Relaxed structures: Y3PdZn3Ge2

Films of Y3PdZn3Ge2 with (10-10) faces were cut to different thicknesses. Each has the bulk's composition, and bare surfaces. Indices refer to the conventional cell of the ordered crystal (P-62m). The in-plane lattice was held at the bulk's, and all atoms relaxed.

Y3PdZn3Ge2 (P-62m), relaxed in PBEsol:
{"group": "P-62m", "cell": {"a": 6.838, "c": 4.214}, "sites": [["Ge", "2c", "1/3", "2/3", 0], ["Pd", "1b", 0, 0, 0.5], ["Y", "3g", 0, 0.4151, 0.5], ["Zn", "3f", 0, 0.7644, 0]]}

Y3PdZn3Ge2 (P-62m), relaxed in r2SCAN+D3(BJ):
{"group": "P-62m", "cell": {"a": 6.889, "c": 4.206}, "sites": [["Ge", "2d", "1/3", "2/3", 0.5], ["Pd", "1a", 0, 0, 0], ["Y", "3f", 0, 0.4148, 0], ["Zn", "3g", 0, 0.7642, 0.5]]}

The (10-10) surface of Y3PdZn3Ge2 (P-62m), 5.9 Å film, relaxed in r2SCAN:
9
Lattice="6.9403 0 0 0 4.2209 0 0 0 17.9103" pbc="T T F"
Y 1.955 0 6.527
Ge 0.09 2.11 6.904
Zn 4.35 2.11 7.605
Pd 3.416 0 8.955
Y 6.344 0 8.955
Zn 1.742 2.11 8.955
Zn 4.35 2.11 10.305
Ge 0.09 2.11 11.007
Y 1.955 0 11.384

The (10-10) surface of Y3PdZn3Ge2 (P-62m), 5.9 Å film, relaxed in PBEsol:
9
Lattice="6.8383 0 0 0 4.2144 0 0 0 17.9103" pbc="T T F"
Y 1.938 0 6.547
Ge 0.077 2.107 6.909
Zn 4.288 2.107 7.627
Pd 3.353 0 8.955
Y 6.251 0 8.955
Zn 1.724 2.107 8.955
Zn 4.288 2.107 10.284
Ge 0.077 2.107 11.002
Y 1.938 0 11.363

The (10-10) surface of Y3PdZn3Ge2 (P-62m), 5.9 Å film, relaxed in r2SCAN+D3(BJ):
9
Lattice="6.8891 0 0 0 4.2061 0 0 0 17.9103" pbc="T T F"
Y 1.949 0 6.518
Ge 0.08 2.103 6.901
Zn 4.32 2.103 7.601
Pd 3.384 0 8.955
Y 6.299 0 8.955
Zn 1.73 2.103 8.955
Zn 4.32 2.103 10.309
Ge 0.08 2.103 11.009
Y 1.949 0 11.392

The (10-10) surface of Y3PdZn3Ge2 (P-62m), 11.8 Å film, relaxed in r2SCAN:
18
Lattice="6.9403 0 0 0 4.2209 0 0 0 23.8327" pbc="T T F"
Y 2.005 0 6.535
Ge 0.115 2.11 6.878
Zn 4.369 2.11 7.672
Y 6.34 0 8.812
Pd 3.451 0 8.931
Zn 1.786 2.11 8.931
Zn 4.252 2.11 10.376
Ge 6.914 2.11 10.92
Y 1.999 0 11.417
Y 5.469 0 12.416
Ge 3.444 2.11 12.913
Zn 0.782 2.11 13.456
Pd 6.921 0 14.902
Zn 5.256 2.11 14.902
Y 2.87 0 15.021
Zn 0.899 2.11 16.161
Ge 3.585 2.11 16.955
Y 5.476 0 17.298

The (10-10) surface of Y3PdZn3Ge2 (P-62m), 11.8 Å film, relaxed in PBEsol:
18
Lattice="6.8383 0 0 0 4.2144 0 0 0 23.8327" pbc="T T F"
Y 1.998 0 6.592
Ge 0.109 2.107 6.918
Zn 4.319 2.107 7.727
Y 6.253 0 8.848
Pd 3.396 0 8.981
Zn 1.761 2.107 8.967
Zn 4.18 2.107 10.404
Ge 6.802 2.107 10.922
Y 1.954 0 11.435
Y 5.373 0 12.398
Ge 3.383 2.107 12.911
Zn 0.761 2.107 13.429
Pd 6.815 0 14.852
Zn 5.18 2.107 14.866
Y 2.834 0 14.985
Zn 0.9 2.107 16.106
Ge 3.528 2.107 16.915
Y 5.418 0 17.24

The (10-10) surface of Y3PdZn3Ge2 (P-62m), 11.8 Å film, relaxed in r2SCAN+D3(BJ):
18
Lattice="6.8891 0 0 0 4.2061 0 0 0 23.8327" pbc="T T F"
Y 1.998 0 6.543
Ge 0.106 2.103 6.889
Zn 4.339 2.103 7.685
Y 6.298 0 8.826
Zn 1.772 2.103 8.944
Pd 3.422 0 8.951
Zn 4.223 2.103 10.386
Ge 6.862 2.103 10.922
Y 1.981 0 11.424
Y 5.426 0 12.409
Ge 3.417 2.103 12.91
Zn 0.779 2.103 13.447
Pd 6.867 0 14.881
Zn 5.216 2.103 14.889
Y 2.853 0 15.007
Zn 0.894 2.103 16.148
Ge 3.55 2.103 16.943
Y 5.443 0 17.289

The (10-10) surface of Y3PdZn3Ge2 (P-62m), 17.8 Å film, relaxed in r2SCAN:
27
Lattice="6.9403 0 0 0 4.2209 0 0 0 29.7551" pbc="T T F"
Y 2.008 0 6.484
Ge 0.12 2.11 6.823
Zn 4.359 2.11 7.623
Y 6.344 0 8.759
Pd 3.457 0 8.894
Zn 1.79 2.11 8.879
Zn 4.265 2.11 10.327
Ge 6.923 2.11 10.868
Y 1.995 0 11.371
Y 5.498 0 12.384
Ge 3.465 2.11 12.872
Zn 0.808 2.11 13.456
Y 2.863 0 14.878
Pd 6.932 0 14.878
Zn 5.305 2.11 14.878
Zn 0.808 2.11 16.299
Ge 3.465 2.11 16.883
Y 5.498 0 17.371
Y 1.995 0 18.384
Ge 6.923 2.11 18.887
Zn 4.265 2.11 19.428
Pd 3.457 0 20.861
Zn 1.79 2.11 20.876
Y 6.344 0 20.996
Zn 4.359 2.11 22.132
Ge 0.12 2.11 22.932
Y 2.008 0 23.271

The (10-10) surface of Y3PdZn3Ge2 (P-62m), 17.8 Å film, relaxed in PBEsol:
27
Lattice="6.8383 0 0 0 4.2144 0 0 0 29.7551" pbc="T T F"
Y 2.005 0 6.59
Ge 0.119 2.107 6.91
Zn 4.321 2.107 7.725
Y 6.261 0 8.842
Pd 3.407 0 8.984
Zn 1.771 2.107 8.961
Zn 4.197 2.107 10.396
Ge 6.812 2.107 10.921
Y 1.953 0 11.429
Y 5.402 0 12.411
Ge 3.404 2.107 12.904
Zn 0.787 2.107 13.475
Y 2.823 0 14.878
Pd 6.822 0 14.878
Zn 5.214 2.107 14.878
Zn 0.787 2.107 16.28
Ge 3.404 2.107 16.851
Y 5.402 0 17.344
Y 1.953 0 18.326
Ge 6.812 2.107 18.834
Zn 4.197 2.107 19.359
Pd 3.407 0 20.771
Zn 1.771 2.107 20.794
Y 6.261 0 20.913
Zn 4.321 2.107 22.03
Ge 0.119 2.107 22.845
Y 2.005 0 23.165

The (10-10) surface of Y3PdZn3Ge2 (P-62m), 17.8 Å film, relaxed in r2SCAN+D3(BJ):
27
Lattice="6.8891 0 0 0 4.2061 0 0 0 29.7551" pbc="T T F"
Y 2.003 0 6.514
Ge 0.113 2.103 6.856
Zn 4.332 2.103 7.657
Y 6.302 0 8.794
Pd 3.43 0 8.935
Zn 1.777 2.103 8.914
Zn 4.236 2.103 10.358
Ge 6.87 2.103 10.892
Y 1.977 0 11.399
Y 5.454 0 12.397
Ge 3.438 2.103 12.886
Zn 0.801 2.103 13.463
Y 2.845 0 14.878
Pd 6.878 0 14.878
Zn 5.261 2.103 14.878
Zn 0.801 2.103 16.292
Ge 3.438 2.103 16.869
Y 5.454 0 17.358
Y 1.977 0 18.357
Ge 6.87 2.103 18.863
Zn 4.236 2.103 19.397
Pd 3.43 0 20.82
Zn 1.777 2.103 20.841
Y 6.302 0 20.961
Zn 4.332 2.103 22.098
Ge 0.113 2.103 22.899
Y 2.003 0 23.241
